Relaxed point defects in ThNb2N4 (Cmcm)

Each is one defect in a periodic cell, named by the atoms that it adds and removes. Nearby atoms may have rearranged, and its site needn't be the most stable one. Unless it was free, the lattice is the bulk crystal's, which may come from another functional.

One N vacancy (N39Nb20Th10), relaxed in r2SCAN:
69
Lattice="-8.1281 -5.1013 0 16.2562 0 0 0 0 10.4647" pbc="T T T"
N -1.583 -5.101 0.008
N 1.583 -5.101 0.008
Nb -1.59 -1.266 0.649
Nb 1.59 -1.266 0.649
Nb 4.892 -1.243 0.618
Nb 11.364 -1.243 0.618
Nb 8.128 -1.282 0.68
N -3.228 -2.723 1.149
N 3.228 -2.723 1.149
N 0 -2.731 1.187
N 6.533 -2.732 1.161
N 9.723 -2.732 1.161
Th -4.875 -3.89 2.573
Th -1.622 -3.904 2.644
Th 1.622 -3.904 2.644
Th 4.875 -3.89 2.573
N 1.62 -0.656 2.617
N 4.879 -0.66 2.626
N 8.128 -0.696 2.611
N 11.377 -0.66 2.626
N 14.636 -0.656 2.617
Th 8.128 -3.875 2.679
N -3.258 -2.739 4.061
N 0 -2.712 4.091
N 3.258 -2.739 4.061
N 6.486 -2.743 4.094
N 9.77 -2.743 4.094
Nb -1.604 -1.284 4.592
Nb 1.604 -1.284 4.592
Nb 4.874 -1.289 4.589
Nb 8.128 -1.268 4.626
Nb 11.383 -1.289 4.589
N 3.299 -0.001 5.215
N 6.466 -0.023 5.242
N 9.791 -0.023 5.242
N 12.957 -0.001 5.215
N 8.128 -5.055 5.266
Nb 6.415 -3.88 5.839
Nb 9.841 -3.88 5.839
Nb 0 -3.911 5.876
Nb -3.239 -3.809 5.899
Nb 3.239 -3.809 5.899
N -1.645 -2.378 6.393
N 1.645 -2.378 6.393
N 4.82 -2.351 6.41
N 11.436 -2.351 6.41
N -6.523 -4.398 7.829
N 6.523 -4.398 7.829
Th 0 -1.185 7.783
Th 6.493 -1.197 7.832
Th 9.764 -1.197 7.832
N -3.241 -4.472 7.855
N 3.241 -4.472 7.855
N 0 -4.426 7.865
Th 3.244 -1.209 7.904
Th 13.012 -1.209 7.904
N 8.128 -2.343 9.249
N -1.588 -2.37 9.308
N 1.588 -2.37 9.308
N 4.897 -2.364 9.313
N 11.359 -2.364 9.313
Nb 0 -3.785 9.801
Nb 6.534 -3.824 9.818
Nb 9.723 -3.824 9.818
Nb -3.224 -3.863 9.867
Nb 3.224 -3.863 9.867
N -4.906 -5.097 10.459
N 4.906 -5.097 10.459
N 8.128 -5.095 10.458
